Relaxed structures: LaMnSiN

In LaMnSiN, the spins of the Mn atoms were started parallel, alternating in sign from one plane of Mn to the next, or absent. Indices refer to the conventional cell of the ordered crystal (P4/nmm). The atoms, the lattice and the sizes of the moments relaxed in each state.

LaMnSiN (P4/nmm), spins ferromagnetic, relaxed in PBEsol:
{"group": "P4/nmm", "origin": 2, "cell": {"a": 3.771, "c": 8.559}, "sites": [["La", "2c", 0.25, 0.25, 0.6568], ["Mn", "2a", 0.25, 0.75, 0], ["N", "2c", 0.25, 0.25, 0.3677], ["Si", "2c", 0.25, 0.25, 0.1591]]}

LaMnSiN (P4/nmm), spins ferromagnetic, relaxed in r2SCAN (doubtful):
{"group": "P4/nmm", "origin": 2, "cell": {"a": 3.832, "c": 8.683}, "sites": [["La", "2c", 0.25, 0.25, 0.6558], ["Mn", "2a", 0.25, 0.75, 0], ["N", "2c", 0.25, 0.25, 0.3684], ["Si", "2c", 0.25, 0.25, 0.1633]]}

LaMnSiN (P4/nmm), spins alternating (001) planes, relaxed in PBEsol:
{"group": "P4/nmm", "origin": 2, "cell": {"a": 3.773, "c": 8.555}, "sites": [["La", "2c", 0.25, 0.25, 0.6567], ["Mn", "2a", 0.25, 0.75, 0], ["N", "2c", 0.25, 0.25, 0.3679], ["Si", "2c", 0.25, 0.25, 0.1593]]}

LaMnSiN (P4/nmm), spins alternating (001) planes, relaxed in r2SCAN:
{"group": "P4/nmm", "origin": 2, "cell": {"a": 3.835, "c": 8.664}, "sites": [["La", "2c", 0.25, 0.25, 0.6557], ["Mn", "2a", 0.25, 0.75, 0], ["N", "2c", 0.25, 0.25, 0.3683], ["Si", "2c", 0.25, 0.25, 0.1629]]}

LaMnSiN (started in P4/nmm), spins alternating (110) planes, relaxed in PBEsol:
{"group": "Cmme", "cell": {"a": 5.305, "b": 5.345, "c": 8.597}, "sites": [["La", "4g", 0, 0.25, 0.6562], ["Mn", "4a", 0.25, 0, 0], ["N", "4g", 0, 0.25, 0.368], ["Si", "4g", 0, 0.25, 0.1613]]}

LaMnSiN (started in P4/nmm), spins alternating (110) planes, relaxed in r2SCAN:
{"group": "Cmme", "cell": {"a": 5.422, "b": 5.43, "c": 8.748}, "sites": [["La", "4g", 0, 0.25, 0.3459], ["Mn", "4a", 0.25, 0, 0], ["N", "4g", 0, 0.25, 0.6301], ["Si", "4g", 0, 0.25, 0.8325]]}

LaMnSiN (P4/nmm), no spin, relaxed in PBEsol:
{"group": "P4/nmm", "origin": 2, "cell": {"a": 3.765, "c": 8.506}, "sites": [["La", "2c", 0.25, 0.25, 0.6577], ["Mn", "2a", 0.25, 0.75, 0], ["N", "2c", 0.25, 0.25, 0.3665], ["Si", "2c", 0.25, 0.25, 0.1565]]}

LaMnSiN (P4/nmm), no spin, relaxed in r2SCAN:
{"group": "P4/nmm", "origin": 2, "cell": {"a": 3.804, "c": 8.537}, "sites": [["La", "2c", 0.25, 0.25, 0.6583], ["Mn", "2a", 0.25, 0.75, 0], ["N", "2c", 0.25, 0.25, 0.3642], ["Si", "2c", 0.25, 0.25, 0.1543]]}
